Relaxed structures: P-3m1 CaMg2Sb2(10-11) on P63mc InN(10-10)

2 cells of CaMg2Sb2(10-11) on 4 of InN(10-10), with [1-210] along [2-42-3]; the film is strained by +4.8% and −2.8% in the plane and −0.1% along its normal. The learned potential PET-MAD placed the film on the substrate, for up to three pairs of terminations. DFT then relaxed up to 6 Å on each side of the interface, with the rest of the substrate held and the rest of the film rigid, and the same atoms of each slab alone.

The interface (14 Ca, 64 In, 28 Mg, 64 N and 28 Sb atoms), relaxed in r2SCAN+rVV10:
198
Lattice="7.0808 5.723 0 -7.0808 5.723 0 0 0 60.48" pbc="T T F"
N -1.771 3.538 6.595
N 1.769 3.538 6.595
N -1.771 9.261 6.595
N 1.769 9.261 6.595
In -5.313 5.551 6.883
In -1.772 5.551 6.883
In 1.768 5.551 6.883
In 5.309 5.551 6.883
In -3.54 2.881 7.525
In 0 2.881 7.525
In 3.54 2.881 7.525
In 0 8.604 7.525
N -0.002 0.724 7.609
N -3.542 6.447 7.609
N -0.002 6.447 7.609
N 3.539 6.447 7.609
N -3.541 3.559 9.643
N -0.001 3.559 9.643
N 3.54 3.559 9.643
N -0.001 9.282 9.643
In -3.541 5.714 9.711
In -0.001 5.714 9.711
In 3.539 5.714 9.711
In -0.001 11.437 9.711
In -1.771 2.888 10.66
In 1.77 2.888 10.66
N -5.312 6.438 10.671
N -1.772 6.438 10.671
N 1.769 6.438 10.671
N 5.309 6.438 10.671
In -1.771 8.611 10.66
In 1.77 8.611 10.66
N -1.77 3.566 12.716
N 1.77 3.566 12.716
In -5.311 5.734 12.716
In -1.77 5.734 12.716
In 1.77 5.734 12.716
In 5.311 5.734 12.716
N -1.77 9.289 12.716
N 1.77 9.289 12.716
N 0 0.705 13.738
In -3.54 2.872 13.738
In 0 2.872 13.738
In 3.54 2.872 13.738
N -3.54 6.428 13.738
N 0 6.428 13.738
N 3.54 6.428 13.738
In 0 8.595 13.738
In 0 0.011 15.782
N -3.54 3.566 15.782
N 0 3.566 15.782
N 3.54 3.566 15.782
In -3.54 5.734 15.782
In 0 5.734 15.782
In 3.54 5.734 15.782
N 0 9.289 15.782
In -1.77 2.872 16.804
In 1.77 2.872 16.804
N -5.311 6.428 16.804
N -1.77 6.428 16.804
N 1.77 6.428 16.804
N 5.311 6.428 16.804
In -1.77 8.595 16.804
In 1.77 8.595 16.804
N -1.77 3.566 18.848
N 1.77 3.566 18.848
In -5.311 5.734 18.848
In -1.77 5.734 18.848
In 1.77 5.734 18.848
In 5.311 5.734 18.848
N -1.77 9.289 18.848
N 1.77 9.289 18.848
N 0 0.705 19.87
In -3.54 2.872 19.87
In 0 2.872 19.87
In 3.54 2.872 19.87
N -3.54 6.428 19.87
N 0 6.428 19.87
N 3.54 6.428 19.87
In 0 8.595 19.87
In 0 0.011 21.914
N -3.54 3.566 21.914
N 0 3.566 21.914
N 3.54 3.566 21.914
In -3.54 5.734 21.914
In 0 5.734 21.914
In 3.54 5.734 21.914
N 0 9.289 21.914
In -1.77 2.872 22.936
In 1.77 2.872 22.936
N -5.311 6.428 22.936
N -1.77 6.428 22.936
N 1.77 6.428 22.936
N 5.311 6.428 22.936
In -1.77 8.595 22.936
In 1.77 8.595 22.936
N -1.757 3.574 24.988
N 1.787 3.576 24.968
In -5.326 5.739 24.974
In -1.754 5.748 24.987
In 1.772 5.739 24.996
In 5.3 5.732 24.972
N -1.754 9.285 24.995
N 1.759 9.295 24.962
N -3.549 6.443 25.945
In 3.523 8.58 25.934
N -0.021 0.723 25.975
In 0.035 2.888 25.975
In 3.543 2.88 25.996
N 0.013 6.399 26.045
N 3.548 6.419 26.028
In 0.021 8.562 25.996
N -3.593 3.577 27.98
N 3.49 3.598 28.05
In -3.567 5.74 27.98
In 7.007 5.735 28.015
N 0.095 9.278 28.037
N 0.095 3.589 28.064
In 3.563 5.778 28.115
In 0.015 5.77 28.156
In -1.774 2.873 28.717
N -1.831 6.547 28.949
In -1.746 8.707 28.94
N -5.358 6.253 28.984
In 1.795 2.679 29.086
In 1.822 8.46 29.116
N 1.797 6.319 29.192
N 5.338 6.557 29.19
Mg -5.741 5.341 30.803
Mg -2.2 6.685 30.906
Ca 2.287 5.431 31.32
Sb -1.347 9.886 31.552
Ca -1.274 1.601 31.7
Sb 2.304 2.031 31.888
Sb 2.698 8.55 31.934
Sb -0.674 4.983 32.371
Mg 0.061 7.805 32.964
Mg -3.405 5.185 33.13
Mg 5.216 4.651 34.343
Mg 1.582 2.136 34.556
Sb -1.092 1.617 35.112
Sb 2.556 4.68 35.204
Ca -0.628 5.049 35.537
Ca 2.87 7.928 35.521
Sb -3.874 5.603 35.812
Sb -0.28 8.379 35.766
Mg -6.557 5.338 36.537
Mg -3.016 8.199 36.537
Mg -1.279 2.1 37.965
Mg 2.261 4.961 37.965
Sb -0.446 4.74 38.714
Sb 3.095 7.601 38.714
Ca -3.622 5.226 39.023
Ca -0.082 8.088 39.023
Sb -6.798 5.715 39.336
Sb -3.258 8.577 39.336
Mg 1.115 2.635 40.087
Mg 4.655 5.496 40.087
Mg -0.689 5.12 41.515
Mg 2.852 7.981 41.515
Sb -3.396 4.898 42.263
Sb 0.145 7.76 42.263
Ca -6.572 5.385 42.572
Ca -3.032 8.246 42.572
Sb 0.873 3.013 42.885
Sb 4.414 5.874 42.885
Mg -1.835 2.793 43.636
Mg 1.705 5.655 43.636
Mg -3.639 5.279 45.064
Mg -0.098 8.14 45.064
Sb -2.805 7.918 45.813
Sb 0.735 10.78 45.813
Ca 1.099 2.682 46.121
Ca 4.639 5.543 46.121
Sb -2.077 3.171 46.434
Sb 1.464 6.033 46.434
Mg -1.245 5.813 47.185
Mg 2.295 8.675 47.185
Mg -6.589 5.437 48.613
Mg -3.048 8.299 48.613
Sb 1.325 2.354 49.362
Sb 4.866 5.216 49.362
Ca -1.845 2.811 49.703
Ca 1.695 5.673 49.703
Sb -1.495 6.208 49.969
Sb 2.046 9.069 49.969
Mg -4.213 6.008 50.756
Mg -0.673 8.869 50.756
Mg 1.012 2.816 52.127
Mg 4.553 5.678 52.127
Sb -1.636 2.513 53.031
Sb 1.905 5.374 53.031
Ca -1.241 5.822 53.092
Ca 2.3 8.684 53.092
Sb -4.397 6.347 53.577
Sb -0.856 9.209 53.577
Mg -0.025 0.389 53.937
Mg 3.515 3.251 53.937

The strained slab of P-3m1 CaMg2Sb2(10-11) alone (14 Ca, 28 Mg and 28 Sb atoms), relaxed in r2SCAN+rVV10:
70
Lattice="7.0808 5.723 0 -7.0808 5.723 0 0 0 35.84" pbc="T T F"
Mg -2.478 7.575 6.555
Mg 1.062 10.438 6.555
Sb 1.89 1.625 6.903
Sb 5.431 4.485 6.904
Ca -1.265 2.143 7.414
Ca 2.275 5.002 7.414
Sb -0.869 5.444 7.46
Sb 2.671 8.305 7.46
Mg -3.518 5.142 8.372
Mg 0.022 8.005 8.372
Mg 1.71 1.956 9.73
Mg 5.251 4.818 9.73
Sb -1.005 1.745 10.52
Sb 2.535 4.606 10.52
Ca -0.655 5.136 10.791
Ca 2.885 7.997 10.79
Sb -3.83 5.609 11.143
Sb -0.289 8.47 11.143
Mg -6.538 5.378 11.874
Mg -2.997 8.239 11.874
Mg -1.26 2.14 13.302
Mg 2.28 5.002 13.302
Sb -0.427 4.78 14.051
Sb 3.113 7.642 14.051
Ca -3.604 5.267 14.359
Ca -0.063 8.128 14.359
Sb -6.779 5.756 14.672
Sb -3.239 8.617 14.672
Mg 1.133 2.675 15.423
Mg 4.674 5.536 15.423
Mg -0.67 5.16 16.851
Mg 2.87 8.022 16.851
Sb -3.377 4.939 17.6
Sb 0.163 7.8 17.6
Ca -6.554 5.425 17.909
Ca -3.013 8.287 17.909
Sb 0.892 3.053 18.221
Sb 4.432 5.914 18.221
Mg -1.817 2.834 18.972
Mg 1.724 5.695 18.972
Mg -3.62 5.319 20.4
Mg -0.08 8.18 20.4
Sb -2.787 7.959 21.149
Sb 0.754 10.82 21.149
Ca 1.118 2.722 21.458
Ca 4.658 5.584 21.458
Sb -2.058 3.211 21.77
Sb 1.482 6.073 21.77
Mg -1.226 5.854 22.521
Mg 2.314 8.715 22.521
Mg -6.57 5.478 23.949
Mg -3.03 8.339 23.949
Sb 1.344 2.394 24.698
Sb 4.885 5.256 24.698
Ca -1.827 2.851 25.04
Ca 1.714 5.713 25.04
Sb -1.476 6.248 25.306
Sb 2.064 9.11 25.306
Mg -4.194 6.048 26.092
Mg -0.654 8.909 26.092
Mg 1.031 2.856 27.463
Mg 4.571 5.718 27.463
Sb -1.617 2.553 28.367
Sb 1.924 5.414 28.367
Ca -1.222 5.863 28.429
Ca 2.319 8.724 28.429
Sb -4.378 6.388 28.913
Sb -0.838 9.249 28.913
Mg -0.006 0.429 29.273
Mg 3.534 3.291 29.273
